Relaxed structures from a DFT study of Rh(CH2CHCH2)2(CH2CHCH) adsorbed on Rh(211)

They can include metastable forms and reference structures, such as a clean host or a free molecule. Learned potentials proposed many of the starting structures, and made any amorphous part.

A slab (C9H14Rh121), relaxed in rev-vdW-DF2 with the first 60 atoms held:
144
Lattice="13.4753 0 0 -2.6951 13.2031 0 0 0 25" pbc="T T F"
Rh 6.738 0 6
Rh -0.27 1.32 6
Rh 6.199 2.641 6
Rh -0.808 3.961 6
Rh 5.66 5.281 6
Rh -1.347 6.601 6
Rh 5.121 7.922 6
Rh -1.887 9.242 6
Rh 4.582 10.562 6
Rh -2.426 11.883 6
Rh 2.156 0.44 6.778
Rh 8.624 1.76 6.778
Rh 1.617 3.081 6.778
Rh 8.085 4.401 6.778
Rh 1.078 5.721 6.778
Rh 7.546 7.042 6.778
Rh 0.539 8.362 6.778
Rh 7.007 9.682 6.778
Rh 0 11.002 6.778
Rh 6.468 12.323 6.778
Rh 11.05 0.88 7.556
Rh 4.043 2.2 7.556
Rh 10.511 3.521 7.556
Rh 3.504 4.841 7.556
Rh 9.972 6.161 7.556
Rh 2.965 7.482 7.556
Rh 9.433 8.802 7.556
Rh 2.426 10.122 7.556
Rh 8.894 11.443 7.556
Rh 1.887 12.763 7.556
Rh 0 0 8.334
Rh 6.468 1.32 8.334
Rh -0.539 2.641 8.334
Rh 5.929 3.961 8.334
Rh -1.078 5.281 8.334
Rh 5.39 6.601 8.334
Rh -1.617 7.922 8.334
Rh 4.851 9.242 8.334
Rh -2.156 10.562 8.334
Rh 4.312 11.883 8.334
Rh 8.894 0.44 9.112
Rh 1.887 1.76 9.112
Rh 8.355 3.081 9.112
Rh 1.347 4.401 9.112
Rh 7.816 5.721 9.112
Rh 0.808 7.042 9.112
Rh 7.277 8.362 9.112
Rh 0.27 9.682 9.112
Rh 6.738 11.002 9.112
Rh -0.269 12.323 9.112
Rh 4.312 0.88 9.89
Rh 10.78 2.2 9.89
Rh 3.773 3.521 9.89
Rh 10.241 4.841 9.89
Rh 3.234 6.161 9.89
Rh 9.702 7.482 9.89
Rh 2.695 8.802 9.89
Rh 9.163 10.122 9.89
Rh 2.156 11.443 9.89
Rh 8.624 12.763 9.89
Rh 13.185 1.312 10.64
Rh 12.106 6.606 10.646
Rh 11.569 9.238 10.65
Rh 11.03 11.874 10.645
Rh 6.178 2.637 10.658
Rh 12.64 3.961 10.661
Rh 5.649 5.279 10.656
Rh 5.101 7.917 10.66
Rh 4.561 10.557 10.651
Rh 4.021 13.2 10.652
Rh 2.127 0.443 11.39
Rh 8.596 1.76 11.405
Rh 1.582 3.076 11.393
Rh 8.064 4.391 11.4
Rh 1.055 5.714 11.398
Rh 7.526 7.031 11.398
Rh 0.514 8.34 11.417
Rh 6.978 9.68 11.394
Rh -0.03 10.993 11.393
Rh 6.435 12.322 11.398
Rh 11.046 0.906 12.198
Rh 4.045 2.227 12.202
Rh 10.505 3.532 12.216
Rh 3.494 4.837 12.185
Rh 9.977 6.144 12.197
Rh 2.971 7.467 12.205
Rh 9.43 8.802 12.186
Rh 2.426 10.116 12.179
Rh 8.883 11.468 12.199
Rh 1.883 12.772 12.176
Rh 6.472 1.324 13.042
Rh -0.538 2.643 13.006
Rh 5.94 3.97 13.032
Rh 12.378 5.285 13.029
Rh 5.382 6.607 13.033
Rh 11.855 7.929 13.012
Rh 4.849 9.243 13.039
Rh -2.157 10.569 13.036
Rh 4.304 11.88 13.035
Rh -2.682 13.2 12.992
Rh 8.862 0.429 13.698
Rh 1.891 1.752 13.68
Rh 8.357 3.056 13.707
Rh 1.284 4.401 13.75
Rh 7.792 5.732 13.685
Rh 0.776 7.058 13.745
Rh 7.256 8.366 13.693
Rh 0.253 9.689 13.694
Rh 6.717 11.007 13.689
Rh -0.284 12.319 13.689
Rh 4.258 0.852 14.412
Rh 9.647 7.517 14.401
Rh 2.643 8.835 14.417
Rh 9.093 10.119 14.41
Rh 2.095 11.44 14.412
Rh 8.6 12.741 14.444
Rh 10.775 2.156 14.511
Rh 3.74 3.476 14.46
Rh 10.166 4.844 14.525
Rh 3.218 6.158 14.488
Rh -0.77 3.954 15.404
H 0.301 1.387 15.521
C 0.852 5.445 15.488
H 0.11 6.297 15.583
H 11.843 0.098 16.229
C 11.721 1.239 16.175
C 13.045 1.88 16.182
H 3.014 3.722 16.233
C 3.226 4.845 16.252
C 2.062 5.697 16.258
C 9.158 4.922 16.428
H 8.258 5.543 16.421
C 10.433 5.535 16.572
H 10.5 6.637 16.553
H 9.011 3.904 16.802
H 11.05 1.51 17.007
H 4.028 5.085 16.956
H 2.052 6.543 16.957
C 0.087 2.835 17.075
H 1.171 2.969 17.096
C 11.591 4.804 17.064
H 12.333 5.42 17.589
H 11.292 3.934 17.663
H -0.422 3.069 18.011

A slab (C9H14Rh121), relaxed in rev-vdW-DF2 with the first 60 atoms held:
144
Lattice="13.4753 0 0 -2.6951 13.2031 0 0 0 25" pbc="T T F"
Rh 6.738 0 6
Rh -0.27 1.32 6
Rh 6.199 2.641 6
Rh -0.808 3.961 6
Rh 5.66 5.281 6
Rh -1.347 6.601 6
Rh 5.121 7.922 6
Rh -1.887 9.242 6
Rh 4.582 10.562 6
Rh -2.426 11.883 6
Rh 2.156 0.44 6.778
Rh 8.624 1.76 6.778
Rh 1.617 3.081 6.778
Rh 8.085 4.401 6.778
Rh 1.078 5.721 6.778
Rh 7.546 7.042 6.778
Rh 0.539 8.362 6.778
Rh 7.007 9.682 6.778
Rh 0 11.002 6.778
Rh 6.468 12.323 6.778
Rh 11.05 0.88 7.556
Rh 4.043 2.2 7.556
Rh 10.511 3.521 7.556
Rh 3.504 4.841 7.556
Rh 9.972 6.161 7.556
Rh 2.965 7.482 7.556
Rh 9.433 8.802 7.556
Rh 2.426 10.122 7.556
Rh 8.894 11.443 7.556
Rh 1.887 12.763 7.556
Rh 0 0 8.334
Rh 6.468 1.32 8.334
Rh -0.539 2.641 8.334
Rh 5.929 3.961 8.334
Rh -1.078 5.281 8.334
Rh 5.39 6.601 8.334
Rh -1.617 7.922 8.334
Rh 4.851 9.242 8.334
Rh -2.156 10.562 8.334
Rh 4.312 11.883 8.334
Rh 8.894 0.44 9.112
Rh 1.887 1.76 9.112
Rh 8.355 3.081 9.112
Rh 1.347 4.401 9.112
Rh 7.816 5.721 9.112
Rh 0.808 7.042 9.112
Rh 7.277 8.362 9.112
Rh 0.27 9.682 9.112
Rh 6.738 11.002 9.112
Rh -0.269 12.323 9.112
Rh 4.312 0.88 9.89
Rh 10.78 2.2 9.89
Rh 3.773 3.521 9.89
Rh 10.241 4.841 9.89
Rh 3.234 6.161 9.89
Rh 9.702 7.482 9.89
Rh 2.695 8.802 9.89
Rh 9.163 10.122 9.89
Rh 2.156 11.443 9.89
Rh 8.624 12.763 9.89
Rh 12.645 3.967 10.641
Rh 12.109 6.6 10.648
Rh 11.571 9.236 10.645
Rh 11.032 11.875 10.64
Rh 13.179 1.311 10.66
Rh 6.187 2.639 10.656
Rh 5.639 5.277 10.661
Rh 5.099 7.917 10.651
Rh 4.561 10.561 10.653
Rh 4.023 13.201 10.659
Rh 2.13 0.436 11.393
Rh 8.604 1.748 11.404
Rh 1.594 3.072 11.392
Rh 8.063 4.389 11.399
Rh 1.054 5.7 11.414
Rh 7.514 7.038 11.392
Rh 0.51 8.354 11.394
Rh 6.973 9.686 11.399
Rh -0.027 11.006 11.392
Rh 6.444 12.326 11.407
Rh 4.028 2.194 12.19
Rh 10.507 3.503 12.196
Rh 3.51 4.825 12.207
Rh 9.969 6.159 12.177
Rh 2.966 7.477 12.179
Rh 9.423 8.824 12.184
Rh 2.425 10.133 12.177
Rh 8.893 11.467 12.193
Rh 1.888 12.787 12.203
Rh 11.04 0.877 12.264
Rh 6.467 1.335 13.035
Rh 12.907 2.658 12.971
Rh 5.916 3.97 13.035
Rh 12.391 5.294 13.009
Rh 5.388 6.605 13.04
Rh -1.618 7.933 13.033
Rh 4.846 9.243 13.036
Rh -2.142 10.57 12.999
Rh 4.318 11.889 13.044
Rh -2.689 13.198 13.017
Rh 8.87 0.438 13.713
Rh 8.334 3.09 13.69
Rh 1.314 4.42 13.739
Rh 7.793 5.726 13.69
Rh 0.79 7.049 13.693
Rh 7.26 8.369 13.687
Rh 0.256 9.679 13.689
Rh 6.722 10.996 13.695
Rh -0.272 12.31 13.688
Rh 1.81 1.754 13.752
Rh 10.182 4.886 14.396
Rh 3.182 6.195 14.417
Rh 9.634 7.474 14.403
Rh 2.637 8.799 14.412
Rh 9.165 10.074 14.415
Rh 2.102 11.415 14.414
Rh 4.269 0.833 14.466
Rh 3.75 3.511 14.492
Rh 10.722 2.241 14.561
Rh 8.614 12.735 14.553
Rh -0.262 1.379 15.344
C 1.393 2.822 15.474
H 0.67 3.695 15.56
H 9.958 10.807 16.131
H -1.713 12.365 16.082
H 3.482 1.056 16.233
C 9.67 11.896 16.248
C 3.738 2.17 16.256
C 2.596 3.05 16.261
C 9.839 2.47 16.517
H 9.008 3.18 16.516
H 11.319 4.049 16.508
C 10.822 12.801 16.452
C 11.168 2.962 16.61
C 8.325 12.175 16.611
H 7.628 11.346 16.752
H 9.588 1.483 16.913
H 4.542 2.386 16.965
H 2.597 3.893 16.965
C 12.308 2.195 17.102
H 8.088 13.077 17.175
H -2.543 13.143 17.494
H -0.382 2.806 17.563
H 12.029 1.358 17.753

A slab (C9H14Rh121), relaxed in rev-vdW-DF2 with the first 60 atoms held:
144
Lattice="13.4753 0 0 -2.6951 13.2031 0 0 0 25" pbc="T T F"
Rh 6.738 0 6
Rh -0.27 1.32 6
Rh 6.199 2.641 6
Rh -0.808 3.961 6
Rh 5.66 5.281 6
Rh -1.347 6.601 6
Rh 5.121 7.922 6
Rh -1.887 9.242 6
Rh 4.582 10.562 6
Rh -2.426 11.883 6
Rh 2.156 0.44 6.778
Rh 8.624 1.76 6.778
Rh 1.617 3.081 6.778
Rh 8.085 4.401 6.778
Rh 1.078 5.721 6.778
Rh 7.546 7.042 6.778
Rh 0.539 8.362 6.778
Rh 7.007 9.682 6.778
Rh 0 11.002 6.778
Rh 6.468 12.323 6.778
Rh 11.05 0.88 7.556
Rh 4.043 2.2 7.556
Rh 10.511 3.521 7.556
Rh 3.504 4.841 7.556
Rh 9.972 6.161 7.556
Rh 2.965 7.482 7.556
Rh 9.433 8.802 7.556
Rh 2.426 10.122 7.556
Rh 8.894 11.443 7.556
Rh 1.887 12.763 7.556
Rh 0 0 8.334
Rh 6.468 1.32 8.334
Rh -0.539 2.641 8.334
Rh 5.929 3.961 8.334
Rh -1.078 5.281 8.334
Rh 5.39 6.601 8.334
Rh -1.617 7.922 8.334
Rh 4.851 9.242 8.334
Rh -2.156 10.562 8.334
Rh 4.312 11.883 8.334
Rh 8.894 0.44 9.112
Rh 1.887 1.76 9.112
Rh 8.355 3.081 9.112
Rh 1.347 4.401 9.112
Rh 7.816 5.721 9.112
Rh 0.808 7.042 9.112
Rh 7.277 8.362 9.112
Rh 0.27 9.682 9.112
Rh 6.738 11.002 9.112
Rh -0.269 12.323 9.112
Rh 4.312 0.88 9.89
Rh 10.78 2.2 9.89
Rh 3.773 3.521 9.89
Rh 10.241 4.841 9.89
Rh 3.234 6.161 9.89
Rh 9.702 7.482 9.89
Rh 2.695 8.802 9.89
Rh 9.163 10.122 9.89
Rh 2.156 11.443 9.89
Rh 8.624 12.763 9.89
Rh 13.188 1.31 10.643
Rh 12.104 6.605 10.64
Rh 11.026 11.876 10.647
Rh 6.719 -0.001 10.655
Rh 6.178 2.639 10.662
Rh 12.644 3.952 10.667
Rh 5.64 5.278 10.662
Rh 5.102 7.918 10.652
Rh 11.563 9.24 10.651
Rh 4.564 10.56 10.652
Rh 2.126 0.44 11.39
Rh 8.6 1.76 11.401
Rh 1.595 3.073 11.396
Rh 8.059 4.391 11.407
Rh 1.045 5.706 11.404
Rh 7.516 7.03 11.4
Rh 0.511 8.352 11.388
Rh 6.979 9.676 11.396
Rh -0.033 10.997 11.391
Rh 6.439 12.325 11.402
Rh 11.051 0.902 12.19
Rh 4.043 2.22 12.199
Rh 10.508 3.504 12.213
Rh 3.484 4.829 12.2
Rh 9.976 6.14 12.193
Rh 2.971 7.473 12.181
Rh 9.431 8.783 12.204
Rh 2.428 10.126 12.171
Rh 8.885 11.457 12.204
Rh 1.886 12.778 12.185
Rh 0.011 0.007 13.007
Rh 6.478 1.335 13.041
Rh -0.531 2.641 13.042
Rh 5.906 3.968 13.043
Rh -1.081 5.291 13.025
Rh 5.38 6.607 13.038
Rh -1.606 7.931 13.009
Rh 4.852 9.248 13.037
Rh 11.317 10.566 13.035
Rh 4.309 11.886 13.039
Rh 8.876 0.438 13.691
Rh 1.879 1.722 13.669
Rh 8.339 3.102 13.707
Rh 7.778 5.72 13.699
Rh 0.794 7.081 13.678
Rh 7.257 8.357 13.693
Rh 0.254 9.688 13.69
Rh 6.72 11.003 13.694
Rh -0.283 12.31 13.69
Rh 1.312 4.41 13.784
Rh 4.27 0.837 14.413
Rh 3.188 6.192 14.424
Rh 9.678 7.491 14.439
Rh 2.637 8.809 14.409
Rh 9.095 10.107 14.413
Rh 2.1 11.426 14.409
Rh 8.617 12.732 14.425
Rh 10.728 2.207 14.529
Rh 10.202 4.859 14.488
Rh 3.678 3.488 14.557
Rh -0.735 3.938 15.414
C 1.273 4.618 15.817
H 0.219 1.547 16.077
H 2.153 1.893 16.236
H 1.125 5.65 16.19
C 10.456 6.047 16.208
H -0.899 6.548 16.222
H 11.723 0.201 16.275
C 11.588 1.33 16.29
H 10.262 7.176 16.263
C 2.903 2.675 16.392
C 2.494 4.044 16.382
C 12.842 2.09 16.507
C 11.863 5.767 16.509
C 10.278 1.8 16.586
H 9.47 1.078 16.716
H 9.73 5.568 16.885
H 3.076 4.722 17.023
H 3.706 2.391 17.078
H 10.134 2.753 17.1
C 12.28 4.737 17.378
H -0.443 2.334 17.562
H 11.517 4.139 17.884
H -0.259 4.837 17.93

A slab (C9H14Rh121), relaxed in rev-vdW-DF2 with the first 60 atoms held:
144
Lattice="13.4753 0 0 -2.6951 13.2031 0 0 0 25" pbc="T T F"
Rh 6.738 0 6
Rh -0.27 1.32 6
Rh 6.199 2.641 6
Rh -0.808 3.961 6
Rh 5.66 5.281 6
Rh -1.347 6.601 6
Rh 5.121 7.922 6
Rh -1.887 9.242 6
Rh 4.582 10.562 6
Rh -2.426 11.883 6
Rh 2.156 0.44 6.778
Rh 8.624 1.76 6.778
Rh 1.617 3.081 6.778
Rh 8.085 4.401 6.778
Rh 1.078 5.721 6.778
Rh 7.546 7.042 6.778
Rh 0.539 8.362 6.778
Rh 7.007 9.682 6.778
Rh 0 11.002 6.778
Rh 6.468 12.323 6.778
Rh 11.05 0.88 7.556
Rh 4.043 2.2 7.556
Rh 10.511 3.521 7.556
Rh 3.504 4.841 7.556
Rh 9.972 6.161 7.556
Rh 2.965 7.482 7.556
Rh 9.433 8.802 7.556
Rh 2.426 10.122 7.556
Rh 8.894 11.443 7.556
Rh 1.887 12.763 7.556
Rh 0 0 8.334
Rh 6.468 1.32 8.334
Rh -0.539 2.641 8.334
Rh 5.929 3.961 8.334
Rh -1.078 5.281 8.334
Rh 5.39 6.601 8.334
Rh -1.617 7.922 8.334
Rh 4.851 9.242 8.334
Rh -2.156 10.562 8.334
Rh 4.312 11.883 8.334
Rh 8.894 0.44 9.112
Rh 1.887 1.76 9.112
Rh 8.355 3.081 9.112
Rh 1.347 4.401 9.112
Rh 7.816 5.721 9.112
Rh 0.808 7.042 9.112
Rh 7.277 8.362 9.112
Rh 0.27 9.682 9.112
Rh 6.738 11.002 9.112
Rh -0.269 12.323 9.112
Rh 4.312 0.88 9.89
Rh 10.78 2.2 9.89
Rh 3.773 3.521 9.89
Rh 10.241 4.841 9.89
Rh 3.234 6.161 9.89
Rh 9.702 7.482 9.89
Rh 2.695 8.802 9.89
Rh 9.163 10.122 9.89
Rh 2.156 11.443 9.89
Rh 8.624 12.763 9.89
Rh 13.19 1.321 10.647
Rh 6.191 2.636 10.641
Rh 12.651 3.958 10.65
Rh 5.642 5.276 10.645
Rh 12.109 6.6 10.649
Rh 5.102 7.922 10.647
Rh 11.575 9.241 10.643
Rh 4.566 10.563 10.652
Rh 11.037 11.879 10.668
Rh 4.029 13.2 10.652
Rh 2.132 0.44 11.431
Rh 8.598 1.748 11.397
Rh 1.59 3.057 11.421
Rh 8.056 4.395 11.389
Rh 1.042 5.725 11.403
Rh 7.513 7.038 11.389
Rh 0.5 8.371 11.409
Rh 6.977 9.681 11.398
Rh 6.445 12.316 11.394
Rh -0.031 10.979 11.457
Rh 11.052 0.861 12.206
Rh 4.034 2.201 12.17
Rh 10.507 3.515 12.18
Rh 3.5 4.842 12.158
Rh 9.966 6.164 12.175
Rh 2.957 7.487 12.156
Rh 9.421 8.814 12.183
Rh 2.403 10.127 12.179
Rh 8.885 11.459 12.204
Rh 1.849 12.756 12.183
Rh 13.469 0.017 12.994
Rh 6.451 1.324 13.029
Rh 12.918 2.651 12.995
Rh 5.929 3.962 13.03
Rh 12.387 5.285 13.035
Rh 5.381 6.598 13.024
Rh 11.837 7.922 12.993
Rh 4.841 9.245 13.039
Rh 11.304 10.543 13.022
Rh 4.308 11.888 13.043
Rh 8.863 0.448 13.682
Rh 8.323 3.084 13.688
Rh 1.341 4.429 13.684
Rh 7.793 5.721 13.686
Rh 0.791 7.027 13.681
Rh 7.234 8.34 13.688
Rh 6.717 10.983 13.689
Rh 1.849 1.811 13.873
Rh 0.232 9.666 13.917
Rh -0.301 12.353 13.865
Rh 4.336 0.904 14.41
Rh 10.69 2.22 14.406
Rh 3.766 3.568 14.4
Rh 10.169 4.837 14.411
Rh 3.204 6.158 14.4
Rh 9.623 7.464 14.412
Rh 2.725 8.785 14.403
Rh 9.102 10.079 14.43
Rh 2.166 11.454 14.417
Rh 8.538 12.755 14.565
Rh 11.017 11.833 15.291
H -0.188 1.618 15.621
C 0.818 2.024 15.75
H -0.505 7.689 15.844
C 0.215 8.516 15.804
C -0.806 12.893 15.836
C 1.899 1.137 16
C -0.26 9.842 16.038
H 0.867 3.035 16.163
H 1.205 8.271 16.219
H 11.137 9.324 16.17
C -1.656 10.171 16.366
H 0.49 10.527 16.453
H -0.126 12.398 16.549
C 7.556 12.536 16.474
H 6.681 13.188 16.533
H 2.747 1.548 16.571
H 7.361 11.482 16.696
C 8.844 13.07 16.736
H 11.626 0.954 16.858
C 9.985 12.259 17.132
H -1.728 10.488 17.418
H 9.702 11.28 17.541
H 10.716 12.776 17.766
